Relaxed point defects in CaTh4As6O24 (C2)

Each is one defect in a periodic cell, named by the atoms that it adds and removes. Nearby atoms may have rearranged, and its site needn't be the most stable one. Unless it was free, the lattice is the bulk crystal's, which may come from another functional.

One O vacancy (As18Ca3O71Th12), relaxed in r2SCAN:
104
Lattice="0 -11.5877 0 10.8247 5.7939 -0.0234 -10.8373 -11.5877 10.9555" pbc="T T T"
O 5.781 -7.81 0.33
O 4.996 -4.859 0.31
O 1.395 -10.685 0.407
O 2.223 -2.032 0.356
O 9.401 -2.033 0.359
O 8.624 0.946 0.371
O 3.196 -6.638 1.291
O 6.809 -0.837 1.337
O -0.419 -12.442 1.376
O 4.058 -9.544 1.399
O 0.446 -3.725 1.39
O 7.649 -3.739 1.401
Th 1.823 -8.664 1.648
Th 5.448 -2.872 1.715
Th 9.056 2.919 1.725
As -1.783 -8.637 1.846
As 5.43 -8.621 1.802
As 1.838 -2.836 1.82
O 0.375 -6.763 2.142
O 7.591 -6.772 2.127
O 4.002 -0.965 2.129
O 6.844 2.066 2.147
O -0.371 -9.539 2.19
O 3.252 -3.743 2.159
O 2.289 -10.648 3.11
O -2.214 -7.629 3.101
O 5.003 -7.612 3.055
O -1.313 -4.861 3.128
O 5.898 -4.857 3.1
O 1.426 -1.828 3.079
As 0.076 -5.806 3.513
As 7.289 -5.798 3.487
As 3.679 0.007 3.482
Th 0.099 -11.594 3.817
O -2.1 -10.787 3.821
O 5.111 -10.778 3.825
Th -3.523 -5.795 3.81
Th 3.68 -5.796 3.784
O 1.503 -4.973 3.793
O 2.184 -7.785 4.028
O 5.796 -2.008 4.043
O -1.381 -13.589 4.065
O -3.964 -12.358 4.944
O 3.254 -12.333 4.931
O -0.336 -6.572 4.949
O -3.09 -15.467 4.998
O 0.53 -9.7 5.036
O 4.089 -3.881 4.984
As -1.785 -14.526 5.448
As 1.807 -8.696 5.42
As 5.384 -2.928 5.433
O 3.166 -9.585 5.846
O -4.119 -9.628 5.924
O -3.276 -6.613 5.948
O 3.945 -6.598 5.924
O -0.464 -3.861 5.881
O 0.462 -12.439 5.98
O -2.191 -13.598 6.832
O -5.917 -7.793 6.838
O 1.403 -7.81 6.832
O -5.021 -16.513 7.038
Th 3.673 -11.425 6.997
O -1.431 -10.781 7.007
O 2.146 -4.952 7.045
Th -3.643 -11.57 7.08
Th -0.038 -5.756 7.105
As -3.63 -17.403 7.379
As -7.27 -11.597 7.374
As -0.012 -11.595 7.353
O -2.255 -16.459 7.756
O -4.995 -13.383 7.802
O -5.877 -10.667 7.753
O 1.419 -10.716 7.759
O -1.418 -7.59 7.806
O -4.02 -18.34 8.735
O 0.339 -15.405 8.734
O -6.804 -15.31 8.683
O -7.6 -12.553 8.742
O -0.334 -12.554 8.719
O -3.217 -9.545 8.69
As 1.79 -14.32 8.904
As -1.819 -8.626 9.043
As -5.392 -14.399 9.056
Th -9.04 -14.45 9.171
Th -1.757 -14.479 9.157
Th -5.477 -8.699 9.157
O -6.889 -18.2 9.429
O -0.421 -9.534 9.427
O -4.013 -15.307 9.472
O -3.153 -12.417 9.521
O -7.625 -9.483 9.516
O 0.415 -6.663 9.545
O -9.479 -19.477 10.542
O -1.401 -16.461 10.535
O -8.607 -16.408 10.507
O -5.796 -13.614 10.521
O -4.974 -10.646 10.498
O -2.197 -7.845 10.522
Ca -3.612 -17.387 10.91
As -7.231 -17.322 10.866
As -0.007 -17.337 10.92
Ca -7.219 -11.56 10.903
Ca 0.008 -11.602 10.91
As -3.59 -11.531 10.907
